Relaxed surfaces of LaCa3Hf4O12 (Pm)

Miller indices refer to the conventional cell with roughly a = 5.8 Å, b = 8.1 Å, c = 5.6 Å, beta = 90.0°. A slab's termination, or an adsorbate's site, needn't be the most stable one. Unless it was free, the lattice is the bulk crystal's, which may come from another functional.

A (010) slab (6 Ca, 8 Hf, 2 La and 24 O atoms), relaxed in r2SCAN with the first 14 atoms held:
40
Lattice="5.6254 0 0 -0.0531 5.7373 0 0 0 30.1879" pbc="T T F"
O 1.678 3.997 13.435
O 1.068 1.116 13.488
Hf 5.597 2.863 13.839
Hf 2.743 5.731 13.829
O 4.484 4.602 14.193
O 3.888 1.727 14.304
La 5.614 0.273 15.883
O 0.516 2.779 15.883
Ca 2.849 3.145 15.883
O 2.339 5.499 15.883
O 3.888 1.727 17.462
O 4.484 4.602 17.574
Hf 5.597 2.863 17.928
Hf 2.743 5.731 17.938
La 5.618 0.357 7.639
Ca 2.761 3.22 7.852
O 0.655 2.507 7.973
O 2.054 5.427 7.966
O 3.942 1.689 9.325
O 4.465 4.587 9.354
Hf -0.009 2.874 9.85
Hf 2.781 0.016 9.852
O 1.143 1.182 10.403
O 1.638 4.037 10.374
O 3.398 0.242 11.863
Ca 2.713 2.591 11.858
O 4.997 3.066 11.861
Ca -0.015 5.443 11.853
O 1.023 1.051 18.161
O 1.711 3.944 18.239
O 3.299 0.056 19.922
O 5.103 2.773 19.919
Ca 0.011 0.228 20.189
Ca 2.758 3.091 20.185
O 1.512 1.614 21.49
O 1.235 4.479 21.472
Hf 2.858 0.103 21.875
Hf 5.534 2.954 21.867
O 3.966 4.166 22.033
O 4.421 1.288 22.179

A (010) slab (6 Ca, 8 Hf, 2 La and 24 O atoms), relaxed in r2SCAN with the first 14 atoms held:
40
Lattice="5.6254 0 0 -0.0531 5.7373 0 0 0 30.1836" pbc="T T F"
O 3.888 1.727 13.431
O 4.484 4.602 13.542
Hf 5.597 2.863 13.896
Hf 2.743 5.731 13.906
O 1.068 1.116 14.248
O 1.678 3.997 14.3
O 3.355 0.266 15.883
Ca 2.736 2.597 15.883
O 5.029 3.045 15.883
Ca 5.571 5.435 15.883
O 1.068 1.116 17.519
O 1.678 3.997 17.467
Hf 5.597 2.863 17.871
Hf 2.743 5.731 17.86
Ca 2.86 2.549 7.692
Ca 5.469 5.412 7.697
O 3.428 0.355 7.916
O 4.946 3.212 7.917
O 1.708 3.926 9.396
O 1.02 1.038 9.464
Hf 5.582 2.847 9.732
Hf 2.753 5.704 9.727
O 4.402 4.508 10.34
O 3.967 1.631 10.377
La 5.566 0.25 11.824
Ca 2.842 3.125 11.791
O 0.527 2.728 11.879
O 2.247 5.519 11.882
O 4.537 4.672 18.112
O 3.876 1.761 18.28
O 0.399 2.908 19.874
O 2.352 5.572 19.866
La 5.624 0.03 20.032
Ca 2.758 2.912 20.126
O 4.188 1.436 21.378
O 4.169 4.308 21.435
O 1.39 1.442 21.862
Hf 2.799 0.009 21.987
Hf 5.594 2.879 21.955
O 1.309 4.351 22.031

A (10-1) slab (9 Ca, 12 Hf, 3 La and 36 O atoms), relaxed in r2SCAN with the first 20 atoms held:
60
Lattice="8.0634 0 0 0 7.998 0 0 0 26.3782" pbc="T T F"
Ca 0 3.917 11.906
La 0 7.969 11.855
O 2.396 6.613 12.042
O 5.668 6.613 12.042
O 1.69 1.732 12.064
O 6.373 1.732 12.064
Ca 4.032 4.388 12.207
Ca 4.032 0.378 12.263
O 4.032 2.469 13.54
O 1.579 4.21 13.639
O 6.484 4.21 13.639
O 0 6.662 13.936
Hf 2.044 2.204 14.074
Hf 6.019 2.204 14.074
Hf 2.055 6.214 14.064
Hf 6.009 6.214 14.064
O 4.032 5.629 14.275
O 2.448 0.202 14.508
O 5.615 0.202 14.508
O 0 1.885 14.523
La 0 3.771 7.696
Ca 4.032 0.864 7.85
Ca 4.032 4.329 8
Ca 0 7.411 7.95
O 2.481 2.592 8.093
O 5.582 2.592 8.093
O 1.458 5.522 8.141
O 6.605 5.522 8.141
O 4.032 6.216 9.434
O 1.532 0.081 9.67
O 6.532 0.081 9.67
O 0 2.627 9.774
Hf 2.067 2.122 9.996
Hf 5.997 2.122 9.996
Hf 2.056 6.05 10
Hf 6.007 6.05 10
O 4.032 1.492 10.227
O 2.378 4.088 10.595
O 5.686 4.088 10.595
O 0 5.877 10.655
O 2.329 2.72 16.06
O 5.734 2.72 16.06
La 0 4.173 16.08
O 1.884 5.743 16.064
O 6.179 5.743 16.064
Ca 0 0.201 16.218
Ca 4.032 4.39 16.323
Ca 4.032 0.291 16.355
O 1.937 0.237 17.544
O 6.126 0.237 17.544
O 0 2.295 17.554
O 4.032 6.326 17.702
O 0 6.199 17.85
Hf 2.05 2.258 18.022
Hf 6.014 2.258 18.022
O 4.032 2.009 18.136
Hf 2.001 6.231 18.051
Hf 6.062 6.231 18.051
O 2.063 4.235 18.371
O 6.001 4.235 18.371

A (101) slab (9 Ca, 12 Hf, 3 La and 36 O atoms), relaxed in r2SCAN with the first 20 atoms held:
60
Lattice="8.0634 0 0 0 8.0723 0 0 0 26.3413" pbc="T T F"
O 0 1.694 11.818
O 2.396 7.872 11.83
O 5.668 7.872 11.83
O 4.032 5.331 12.004
Hf 2.055 1.813 12.269
Hf 6.009 1.813 12.269
Hf 2.044 5.86 12.279
Hf 6.019 5.86 12.279
O 0 6.302 12.607
O 1.69 3.84 12.712
O 6.373 3.84 12.712
O 4.032 2.013 12.857
Ca 4.032 4.013 14.07
Ca 4.032 7.993 14.057
O 1.579 1.349 14.264
O 6.484 1.349 14.264
O 2.448 6.254 14.29
O 5.615 6.254 14.29
La 0 3.597 14.468
Ca 0 7.683 14.523
O 2.177 3.898 8.042
O 5.886 3.898 8.042
O 0 6.062 7.986
O 4.032 1.657 8.24
Hf 2.027 1.905 8.309
Hf 6.036 1.905 8.309
Hf 1.963 5.858 8.332
Hf 6.1 5.858 8.332
O 4.032 6.004 8.721
O 0 1.907 8.828
O 1.947 7.935 8.798
O 6.116 7.935 8.798
Ca 4.032 3.923 9.888
Ca 4.032 8.008 9.964
La 0 7.809 10.215
O 2.339 2.327 10.296
O 5.725 2.327 10.296
O 1.552 5.54 10.264
O 6.512 5.54 10.264
Ca 0 3.662 10.39
O 2.283 3.732 15.698
O 5.781 3.732 15.698
O 0 5.59 15.711
O 4.032 1.124 16.039
Hf 2.066 1.718 16.346
Hf 5.998 1.718 16.346
Hf 2.077 5.734 16.304
Hf 5.986 5.734 16.304
O 0 2.215 16.57
O 1.56 7.757 16.737
O 6.503 7.757 16.737
O 4.032 5.761 16.856
O 2.512 2.25 18.217
O 5.551 2.25 18.217
O 1.445 5.273 18.186
O 6.619 5.273 18.186
Ca 4.032 4.009 18.415
Ca 0 3.486 18.464
La 0 7.067 18.483
Ca 4.032 0.612 18.647

A (001) slab (6 Ca, 8 Hf, 2 La and 24 O atoms), relaxed in r2SCAN with the first 16 atoms held:
40
Lattice="5.7376 0 0 0 8.0634 0 0 0 26.2538" pbc="T T F"
O 2.998 4.032 11.163
La 0.221 0 11.722
Hf 2.811 2.044 11.728
Ca 5.383 4.032 11.726
Hf 2.811 6.019 11.728
O 2.722 0 12.272
O 1.054 2.396 12.809
O 1.054 5.668 12.809
O 3.929 2.448 13.445
O 3.929 5.615 13.445
O 5.425 0 14.12
Hf 5.654 2.055 14.527
Ca 2.519 4.032 14.49
Hf 5.654 6.009 14.527
Ca 3.067 0 14.608
O 0.183 4.032 15.088
O 3.658 2.1 8.168
O 3.658 5.963 8.168
O 0.04 0 8.517
Ca 2.512 0 8.608
Ca 2.581 4.032 8.803
Hf 5.41 1.989 8.933
Hf 5.41 6.074 8.933
O 0.121 4.032 9.21
O 1.589 1.587 10.145
O 1.589 6.476 10.145
O 4.639 1.756 10.769
O 4.639 6.307 10.769
O 1.762 1.694 15.443
O 1.762 6.37 15.443
O 4.516 1.66 16.21
O 4.516 6.403 16.21
O 2.934 4.032 16.874
Hf 2.578 2.014 17.234
Hf 2.578 6.05 17.234
Ca 5.456 4.032 17.445
O 2.867 0 17.692
La 5.434 0 17.805
O 0.847 2.108 18.118
O 0.847 5.956 18.118
